Relaxed surfaces of ZnO2Mn (P3m1)

Miller indices refer to the conventional cell with roughly a = 3.3 Å, c = 5.3 Å. A slab's termination, or an adsorbate's site, needn't be the most stable one. Unless it was free, the lattice is the bulk crystal's, which may come from another functional.

A (11-20) slab (16 Mn, 32 O and 16 Zn atoms), relaxed in r2SCAN:
64
Lattice="5.6643 0 0 0.0112 10.7688 0 0 0 25.7375" pbc="T T F"
O 1.863 1.974 7.093
O 1.869 7.359 7.093
Mn 3.597 2.802 7.318
O 3.778 4.725 7.281
Mn 3.603 8.186 7.318
O 3.784 10.109 7.281
Zn 2.107 0.17 7.472
Zn 2.113 5.554 7.472
Mn 0.929 2.734 8.667
Mn 0.935 8.118 8.667
Zn 4.751 0.04 8.804
O 4.699 2.015 8.788
O 0.952 4.782 8.827
Zn 4.757 5.424 8.804
O 4.705 7.399 8.788
O 0.958 10.166 8.827
O 1.877 2.015 10.358
O 1.882 7.399 10.358
Zn 1.902 0.044 10.461
Mn 3.776 2.741 10.472
O 3.785 4.801 10.453
Zn 1.908 5.428 10.461
Mn 3.782 8.126 10.472
O 3.791 10.186 10.453
Mn 0.951 2.738 11.981
Mn 0.956 8.123 11.981
Zn 4.723 0.05 12.066
O 4.714 2.024 12.091
O 0.941 4.798 12.056
Zn 4.729 5.434 12.066
O 4.719 7.408 12.091
O 0.947 10.182 12.056
O 1.882 2.024 13.647
O 1.887 7.408 13.647
Zn 1.891 0.05 13.672
O 3.774 4.798 13.681
Zn 1.897 5.434 13.672
O 3.779 10.182 13.681
Mn 3.783 2.738 13.757
Mn 3.789 8.123 13.757
Zn 4.734 0.044 15.277
Mn 0.944 2.741 15.265
O 0.953 4.801 15.285
Zn 4.74 5.428 15.277
Mn 0.949 8.126 15.265
O 0.959 10.186 15.285
O 4.709 2.015 15.379
O 4.715 7.399 15.379
Zn 1.919 0.04 16.933
O 1.867 2.015 16.949
O 3.784 4.782 16.91
Zn 1.925 5.424 16.933
O 1.872 7.399 16.949
O 3.79 10.166 16.91
Mn 3.761 2.734 17.071
Mn 3.767 8.118 17.071
Zn 4.939 0.17 18.266
Zn 4.945 5.554 18.266
Mn 0.765 2.802 18.42
Mn 0.771 8.186 18.42
O 0.946 4.725 18.457
O 0.952 10.109 18.457
O 4.695 1.974 18.644
O 4.701 7.359 18.644

A (0001) slab (8 Mn, 16 O and 8 Zn atoms), relaxed in r2SCAN with the first 16 atoms held:
32
Lattice="5.6643 0 0 0 6.4884 0 0 0 23.0802" pbc="T T F"
Mn 3.77 0.072 9.823
Mn 0.938 1.55 9.823
Mn 3.77 3.316 9.823
Mn 0.938 4.794 9.823
O 4.715 1.674 10.556
O 1.882 3.193 10.556
O 4.715 4.918 10.556
O 1.882 6.437 10.556
Zn 4.71 1.642 12.524
Zn 1.878 3.224 12.524
Zn 4.71 4.886 12.524
Zn 1.878 6.468 12.524
O 3.758 0.018 13.152
O 0.926 1.604 13.152
O 3.758 3.262 13.152
O 0.926 4.848 13.152
Zn 4.714 1.632 7.21
Zn 1.882 3.235 7.21
Zn 4.714 4.876 7.21
Zn 1.882 6.479 7.21
O 3.762 0.008 7.684
O 0.93 1.614 7.684
O 3.762 3.252 7.684
O 0.93 4.858 7.684
Mn 0.925 1.67 15.251
Mn 3.757 3.196 15.251
Mn 0.925 4.914 15.251
Mn 3.757 6.44 15.251
O 1.888 0.05 15.617
O 4.72 1.573 15.617
O 1.888 3.294 15.617
O 4.72 4.817 15.617
